Relaxed surfaces of BaV2O6 (C2/m)

Miller indices refer to the conventional cell with roughly a = 13.7 Å, b = 3.7 Å, c = 5.4 Å, beta = 101.3°. A slab's termination, or an adsorbate's site, needn't be the most stable one. Unless it was free, the lattice is the bulk crystal's, which may come from another functional.

A (100) slab (4 Ba, 24 O and 8 V atoms), relaxed in r2SCAN+rVV10:
36
Lattice="6.5516 0 0 2.4586 6.0728 0 0 0 30.1361" pbc="T T F"
O 1.991 1.349 8.869
O 6.502 4.376 8.869
Ba 3.937 4.862 8.885
O 3.912 2.64 10.218
O 8.42 5.672 10.218
V 2.556 1.74 10.373
V 7.077 4.752 10.373
O 1.287 3.075 10.818
O 5.62 5.996 10.75
O 1.944 1.304 12.204
O 6.443 4.349 12.204
V 7.342 2.74 12.706
V 5.279 5.766 12.707
O 6.07 1.883 13.304
O 4.008 4.909 13.303
O 3.705 0.289 13.962
O 1.664 3.329 13.97
Ba 4.094 2.752 15.068
Ba 8.592 5.798 15.068
O 6.522 2.188 16.174
O 4.471 5.221 16.166
O 4.158 0.594 16.833
O 2.126 3.641 16.833
V 7.408 2.785 17.43
V 5.345 5.81 17.43
O 1.732 1.174 17.932
O 6.243 4.201 17.932
O 4.847 5.475 19.318
O 7.066 2.554 19.386
V 1.12 0.738 19.764
V 5.609 3.798 19.764
O 4.266 2.879 19.918
O 8.774 5.911 19.918
O 1.685 1.129 21.267
Ba 2.197 3.689 21.251
O 6.184 4.174 21.267
